Relaxed surfaces of KTa30W4Sb4 (P4/mmm)

Miller indices refer to the conventional cell with roughly a = 4.7 Å, c = 34.4 Å. A slab's termination, or an adsorbate's site, needn't be the most stable one. Unless it was free, the lattice is the bulk crystal's, which may come from another functional.

A (101) slab (3 K, 12 Sb, 90 Ta and 12 W atoms), relaxed in r2SCAN+rVV10 with the first 42 atoms held:
117
Lattice="4.6993 0 0 0 34.6386 0 0 0 29.3131" pbc="T T F"
Sb 0 14.025 12.072
W 2.35 32.435 12.221
Ta 0 34.001 12.436
W 2.35 0.928 12.65
Sb 0 19.338 12.8
Ta 0 2.431 12.856
Ta 2.35 21.008 13.028
Ta 2.35 4.089 13.083
Ta 0 22.503 13.233
Ta 0 5.689 13.302
Ta 2.35 7.291 13.522
Ta 2.35 24.096 13.451
Ta 0 8.949 13.749
Ta 0 25.754 13.678
Ta 2.35 27.356 13.897
Ta 2.35 10.542 13.967
Ta 0 28.956 14.117
Ta 0 12.04 14.172
Ta 2.35 30.614 14.344
Sb 2.35 13.707 14.4
W 0 32.116 14.549
K 0 16.363 14.764
Ta 2.35 33.682 14.764
W 0 0.61 14.978
Sb 2.35 19.019 15.128
Ta 2.35 2.112 15.184
Ta 0 3.77 15.411
Ta 0 20.686 15.356
Ta 2.35 5.37 15.63
Ta 2.35 22.184 15.561
Ta 0 6.972 15.849
Ta 0 23.777 15.779
Ta 2.35 25.435 16.006
Ta 2.35 8.63 16.077
Ta 0 27.037 16.225
Ta 0 10.223 16.295
Ta 2.35 28.637 16.445
Ta 2.35 11.717 16.499
Sb 0 13.388 16.728
Ta 0 30.295 16.672
W 2.35 31.798 16.877
Ta 0 33.363 17.092
Sb 0 21.058 7.207
Ta 0 0.005 8.164
W 2.35 1.554 8.248
Ta 2.35 21.973 8.305
Ta 0 2.988 8.382
Ta 2.35 4.725 8.577
Ta 0 23.504 8.622
Ta 0 6.263 8.77
Sb 2.35 13.806 8.772
Ta 2.35 24.919 8.913
Ta 2.35 7.838 8.999
Ta 0 9.506 9.216
Ta 0 26.522 9.164
Ta 2.35 10.989 9.303
Ta 2.35 28.054 9.36
Ta 0 12.559 9.54
Ta 0 29.604 9.562
K 0 16.845 9.743
Ta 2.35 31.228 9.772
W 0 32.668 10.008
Ta 2.35 34.249 10.132
Sb 2.35 19.861 10.223
W 0 1.209 10.41
Ta 0 21.382 10.521
Ta 2.35 2.74 10.592
Ta 0 4.396 10.796
Ta 2.35 22.907 10.888
Ta 2.35 5.991 11.026
Ta 0 7.587 11.224
Ta 0 24.502 11.197
Ta 2.35 26.12 11.42
Ta 2.35 9.223 11.452
Ta 0 10.838 11.644
Ta 0 27.702 11.64
Ta 2.35 12.417 11.696
Ta 2.35 29.285 11.836
Ta 0 30.915 12.057
W 2.35 0.295 17.265
Ta 0 1.81 17.46
Ta 2.35 3.443 17.679
Sb 0 18.815 17.694
Ta 0 5.029 17.889
Ta 2.35 20.357 17.865
Ta 0 21.925 17.921
Ta 2.35 6.611 18.116
Ta 2.35 23.544 18.075
Ta 0 8.231 18.333
Ta 0 25.156 18.29
Ta 2.35 26.751 18.508
Ta 2.35 9.825 18.642
Ta 0 28.347 18.717
Ta 2.35 29.975 18.878
Ta 0 11.35 19.005
W 0 31.541 19.238
Sb 2.35 12.879 19.302
Ta 2.35 33.112 19.299
W 0 0.009 19.501
Ta 2.35 1.474 19.688
Ta 0 3.116 19.938
K 0 15.887 19.877
Ta 0 20.298 20.128
Ta 2.35 4.667 20.158
Ta 2.35 21.824 20.269
Ta 0 6.208 20.357
Ta 0 23.317 20.357
Ta 2.35 7.812 20.615
Ta 2.35 24.951 20.554
Ta 0 26.446 20.764
Ta 0 9.234 20.903
Sb 2.35 19.038 20.891
Ta 2.35 28.107 20.962
Ta 0 29.658 21.13
W 2.35 31.076 21.131
Ta 2.35 10.768 21.22
Sb 0 11.681 22.318

A (211) slab (5 K, 20 Sb, 150 Ta and 20 W atoms), relaxed in r2SCAN+rVV10 with the first 78 atoms held:
195
Lattice="10.508 0 0 -4.2032 34.3826 0 0 0 26.7694" pbc="T T F"
Ta 6.305 8.437 11.322
Ta 1.051 6.823 11.421
Ta 4.203 25.11 11.354
Ta 6.305 5.211 11.52
Ta 4.203 21.996 11.545
Ta -1.051 23.506 11.452
Ta 1.051 3.541 11.622
Sb -1.051 20.317 11.648
W 6.305 2.027 11.715
Ta 1.051 0.45 11.811
K 4.203 17.641 11.811
W 2.102 33.255 11.908
Sb -1.051 14.965 11.975
Ta -3.152 31.741 12.001
Ta 4.203 13.286 12.078
Ta 2.102 30.07 12.103
Ta -1.051 11.776 12.171
Ta -3.152 28.458 12.202
Ta 4.203 10.171 12.269
Ta 2.102 26.845 12.301
Ta 9.457 8.501 12.371
Ta 7.356 25.174 12.403
Ta 4.203 6.888 12.47
Ta 2.102 23.57 12.501
Ta 9.457 5.276 12.569
Ta 7.356 22.064 12.593
Ta 4.203 3.605 12.671
Sb 2.102 20.381 12.696
W 9.457 2.091 12.764
Ta 4.203 0.514 12.86
Sb 2.102 15.029 13.024
Ta 0 31.805 13.05
W 5.254 33.319 12.957
Ta 7.356 13.346 13.127
Ta 2.102 11.84 13.219
Ta 5.254 30.135 13.152
Ta 7.356 10.236 13.318
Ta 5.254 26.909 13.349
Ta 0 28.522 13.251
Ta 2.102 8.566 13.42
Ta 7.356 6.952 13.519
Ta 5.254 23.634 13.55
Ta 0 25.239 13.452
Ta 2.102 5.34 13.618
Ta 0 22.125 13.642
Ta 7.356 3.669 13.72
Sb 5.254 20.445 13.745
W 2.102 2.156 13.813
Ta 7.356 0.578 13.909
K 0 17.769 13.909
W -2.102 33.383 14.006
Sb 5.254 15.093 14.073
Ta 3.152 31.87 14.098
Ta 0 13.414 14.176
Ta -2.102 30.199 14.201
Ta 5.254 11.905 14.268
Ta 3.152 28.587 14.299
Ta 0 10.3 14.367
Ta -2.102 26.973 14.398
Ta 5.254 8.63 14.469
Ta 3.152 25.303 14.501
Ta 0 7.016 14.568
Ta -2.102 23.698 14.599
Ta 5.254 5.404 14.666
Ta 3.152 22.193 14.691
Ta 0 3.734 14.769
Sb -2.102 20.51 14.794
W 5.254 2.22 14.861
Ta 0 0.642 14.958
Sb 8.406 15.158 15.122
Ta 6.305 31.933 15.147
W 1.051 33.447 15.055
Ta 3.152 13.475 15.225
Ta 1.051 30.263 15.25
Ta 8.406 11.969 15.317
Ta 6.305 28.651 15.348
Ta 3.152 10.365 15.415
Ta 1.051 27.037 15.447
Sb 7.08 13.581 6.82
Ta 2.35 12.367 7.821
Ta 7.593 11.186 8.048
Sb -0.041 13.928 7.955
Ta 2.293 9.623 8.255
Ta 7.491 8.182 8.399
Ta 2.213 6.582 8.526
Ta 7.467 5.008 8.62
Ta 2.158 3.345 8.73
Ta 5.296 12.799 8.744
Sb 2.814 20.919 8.672
Ta 2.072 0.273 8.943
W 7.418 1.867 8.866
Ta 0.113 11.296 9.003
Ta 5.303 9.833 9.06
Ta -2.071 31.574 9.114
W 3.157 33.075 9.067
Ta 0.035 8.218 9.212
Ta 3.235 29.892 9.215
Ta 5.334 6.676 9.308
K -1.819 17.265 9.306
Ta -2.029 28.279 9.32
Ta 0.057 5.072 9.429
Ta 3.222 26.653 9.394
Sb 3.131 14.509 9.489
Ta -1.944 22.138 9.499
Ta 3.266 23.516 9.455
Ta -1.959 25.086 9.452
Ta 5.369 3.407 9.569
W 0.111 1.918 9.679
Ta 8.476 13.114 9.741
Ta 5.369 0.329 9.785
Sb 6.164 20.734 9.947
W 6.417 33.115 9.879
Ta 6.354 29.937 10.024
Ta 1.151 31.618 9.951
Ta 3.168 11.498 10.108
Ta 1.123 28.321 10.107
Ta 6.365 26.719 10.205
Ta 8.427 9.944 10.268
Ta 1.084 25.064 10.285
Ta 8.405 6.737 10.43
Ta 3.172 8.321 10.353
Ta 6.394 23.546 10.383
Ta 3.149 5.119 10.51
Ta 1.054 21.955 10.46
Ta 8.419 3.493 10.627
W 3.175 1.949 10.686
Sb 6.306 14.71 10.673
Ta 8.436 0.386 10.809
Ta 1.013 13.212 10.857
W -1.031 33.201 10.88
Ta 6.334 11.674 11.044
Ta 4.21 31.662 10.996
Ta -1.061 30.019 11.077
Ta 4.2 28.386 11.188
Ta 1.06 10.036 11.254
Ta -1.05 26.782 11.291
Ta 8.403 8.693 15.48
Ta 6.297 25.437 15.517
Ta 3.156 7.089 15.583
Ta 8.416 5.456 15.691
Ta 1.017 23.8 15.728
Ta 3.146 3.813 15.773
W 8.387 2.273 15.89
Ta 6.347 22.263 15.91
Ta 3.123 0.705 15.961
Sb 1.037 20.777 16.065
Ta -1.063 31.981 16.144
W 4.181 33.525 16.084
Ta 6.298 13.529 16.304
Ta -1.049 28.736 16.341
Ta 4.205 30.354 16.26
Ta 0.965 11.925 16.388
K 6.139 17.843 16.366
Ta 4.181 27.151 16.417
Ta 6.267 10.416 16.484
Ta -1.071 25.525 16.509
Ta 0.989 8.753 16.562
Ta 1.003 5.537 16.745
Ta 6.229 7.155 16.664
Ta 4.191 23.974 16.659
Ta 6.205 3.857 16.819
Sb 1.183 14.743 16.814
W 0.939 2.36 16.89
Ta 6.19 0.763 16.985
Ta -1.138 22.348 17.04
W -3.264 33.556 17.091
Ta 1.987 32.067 17.201
Ta -1.192 10.388 17.318
Ta 4.105 11.983 17.311
Ta -1.21 13.326 17.277
Sb 4.242 20.954 17.295
Ta -3.209 30.403 17.34
Ta 9.383 7.192 17.449
Ta 4.13 8.829 17.376
Ta 2.018 28.796 17.461
Ta 4.12 5.582 17.554
Ta -3.187 27.257 17.556
W 4.196 2.401 17.702
Ta 9.426 3.901 17.655
Ta 2.05 25.628 17.711
Ta 9.487 0.82 17.826
Ta 7.246 24.18 17.774
W -0.058 33.608 17.903
Ta 2.066 22.669 18.014
Ta 5.197 32.129 18.039
Sb 4.526 14.62 18.069
Ta 5.142 28.893 18.242
Ta -0.111 30.464 18.151
Ta -0.137 27.282 18.37
Ta 5.062 25.858 18.517
Ta -0.223 24.263 18.723
K 1.708 18.636 18.758
Sb 7.361 21.539 18.809
Ta 4.991 23.13 18.957
Sb 0.288 21.857 19.949

A (210) slab (5 K, 20 Sb, 150 Ta and 20 W atoms), relaxed in r2SCAN+rVV10 with the first 78 atoms held:
195
Lattice="10.508 0 0 0 34.3183 0 0 0 25.0172" pbc="T T F"
Ta 3.152 0 10.932
W 8.406 1.581 10.932
Ta 3.152 3.097 10.932
Ta 8.406 4.771 10.932
Ta 3.152 6.386 10.932
Ta 8.406 8.003 10.932
Ta 3.152 9.676 10.932
Ta 8.406 11.284 10.932
Ta 3.152 12.792 10.932
Sb 8.406 14.478 10.932
Sb 8.406 19.84 10.932
Ta 3.152 21.526 10.932
Ta 8.406 23.035 10.932
Ta 3.152 24.642 10.932
Ta 8.406 26.316 10.932
Ta 3.152 27.933 10.932
Ta 8.406 29.548 10.932
Ta 3.152 31.222 10.932
W 8.406 32.738 10.932
Ta 6.305 0 11.983
W 1.051 1.581 11.983
Ta 6.305 3.097 11.983
Ta 1.051 4.771 11.983
Ta 6.305 6.386 11.983
Ta 1.051 8.003 11.983
Ta 6.305 9.676 11.983
Ta 1.051 11.284 11.983
Ta 6.305 12.796 11.983
Sb 1.051 14.478 11.983
K 6.305 17.159 11.983
Sb 1.051 19.84 11.983
Ta 6.305 21.523 11.983
Ta 1.051 23.035 11.983
Ta 6.305 24.643 11.983
Ta 1.051 26.316 11.983
Ta 6.305 27.932 11.983
Ta 1.051 29.548 11.983
Ta 6.305 31.221 11.983
W 1.051 32.738 11.983
Ta 9.457 0 13.034
W 4.203 1.581 13.034
Ta 9.457 3.097 13.034
Ta 4.203 4.771 13.034
Ta 9.457 6.386 13.034
Ta 4.203 8.003 13.034
Ta 9.457 9.676 13.034
Ta 4.203 11.284 13.034
Ta 9.457 12.792 13.034
Sb 4.203 14.478 13.034
Sb 4.203 19.84 13.034
Ta 9.457 21.526 13.034
Ta 4.203 23.035 13.034
Ta 9.457 24.642 13.034
Ta 4.203 26.316 13.034
Ta 9.457 27.933 13.034
Ta 4.203 29.548 13.034
Ta 9.457 31.222 13.034
W 4.203 32.738 13.034
Ta 2.102 0 14.085
W 7.356 1.581 14.085
Ta 2.102 3.097 14.085
Ta 7.356 4.771 14.085
Ta 2.102 6.386 14.085
Ta 7.356 8.003 14.085
Ta 2.102 9.676 14.085
Ta 7.356 11.284 14.085
Ta 2.102 12.796 14.085
Sb 7.356 14.478 14.085
K 2.102 17.159 14.085
Sb 7.356 19.84 14.085
Ta 2.102 21.523 14.085
Ta 7.356 23.035 14.085
Ta 2.102 24.643 14.085
Ta 7.356 26.316 14.085
Ta 2.102 27.932 14.085
Ta 7.356 29.548 14.085
Ta 2.102 31.221 14.085
W 7.356 32.738 14.085
Sb 9.18 13.627 6.883
Sb 9.18 20.692 6.883
Ta 4.445 12.229 7.73
Ta 4.445 22.089 7.73
Ta 9.633 11.091 7.884
Ta 9.633 23.227 7.884
Ta 4.247 3.085 8.038
Ta 9.549 4.764 8.034
Ta 4.284 6.355 8.045
Ta 9.563 8.003 8.029
Ta 4.351 9.451 7.964
Sb 2.07 13.792 8.026
Sb 2.07 20.526 8.026
Ta 4.351 24.867 7.964
Ta 9.563 26.316 8.029
Ta 4.284 27.964 8.045
Ta 9.549 29.554 8.034
Ta 4.247 31.233 8.038
Ta 4.173 0 8.058
W 9.487 1.589 8.082
K 8.15 17.159 8.066
W 9.487 32.729 8.082
Ta 2.151 4.766 8.845
Ta 7.437 6.387 8.825
Ta 2.128 7.959 8.835
Ta 7.402 9.623 8.811
Ta 2.182 11.088 8.824
Ta 7.421 12.68 8.763
Ta 7.421 21.638 8.763
Ta 2.182 23.231 8.824
Ta 7.402 24.696 8.811
Ta 2.128 26.36 8.835
Ta 7.437 27.931 8.825
Ta 2.151 29.552 8.845
Ta 7.471 0 8.901
W 2.214 1.597 8.896
Ta 7.462 3.092 8.877
Ta 7.462 31.226 8.877
W 2.214 32.722 8.896
Sb 5.201 14.278 9.542
Sb 5.201 20.041 9.542
Ta 0.022 12.861 9.707
K 2.483 17.159 9.654
Ta 0.022 21.457 9.707
Ta 0.029 0 9.927
W 5.275 1.569 9.901
Ta 0.008 3.113 9.929
Ta 5.248 4.752 9.912
Ta 10.505 6.377 9.928
Ta 5.269 7.974 9.941
Ta 5.268 11.18 9.918
Ta 5.268 23.138 9.918
Ta 5.269 26.344 9.941
Ta 10.505 27.941 9.928
Ta 5.248 29.566 9.912
Ta 0.008 31.206 9.929
W 5.275 32.749 9.901
Ta 0 9.62 9.97
Ta 0 24.698 9.97
Ta 5.256 9.619 15.044
Ta 5.256 24.7 15.044
Ta 5.225 0 15.09
W 10.487 1.569 15.116
Ta 5.246 3.113 15.089
Ta 0.005 4.751 15.105
Ta 5.258 6.377 15.088
Ta 10.492 7.972 15.076
Ta 10.496 11.176 15.105
Ta 10.496 23.142 15.105
Ta 10.492 26.347 15.076
Ta 5.258 27.941 15.088
Ta 0.005 29.567 15.105
Ta 5.246 31.206 15.089
W 10.487 32.75 15.116
Ta 5.228 12.856 15.308
Ta 5.228 21.462 15.308
Sb 0.055 14.252 15.481
Sb 0.055 20.066 15.481
Ta 8.291 0 16.116
W 3.04 1.597 16.121
Ta 8.299 3.092 16.141
Ta 8.299 31.226 16.141
W 3.04 32.722 16.121
Ta 3.104 4.766 16.173
Ta 8.325 6.386 16.192
Ta 3.128 7.955 16.184
Ta 8.36 9.621 16.206
Ta 3.075 11.079 16.188
Ta 8.334 12.68 16.249
Ta 8.334 21.638 16.249
Ta 3.075 23.239 16.188
Ta 8.36 24.697 16.206
Ta 3.128 26.363 16.184
Ta 8.325 27.933 16.192
Ta 3.104 29.553 16.173
K 7.66 17.159 16.744
W 6.274 1.589 16.935
W 6.274 32.729 16.935
Ta 1.081 0 16.959
Ta 1.007 3.084 16.979
Ta 6.212 4.765 16.984
Ta 0.969 6.351 16.973
Ta 6.199 8 16.989
Sb 3.202 13.779 17.003
Sb 3.202 20.539 17.003
Ta 6.199 26.318 16.989
Ta 0.969 27.967 16.973
Ta 6.212 29.554 16.984
Ta 1.007 31.234 16.979
Ta 0.906 9.442 17.054
Ta 6.124 11.087 17.133
Ta 6.124 23.232 17.133
Ta 0.906 24.876 17.054
Ta 0.827 12.224 17.294
Ta 0.827 22.094 17.294
Sb 6.581 13.618 18.136
Sb 6.581 20.7 18.136
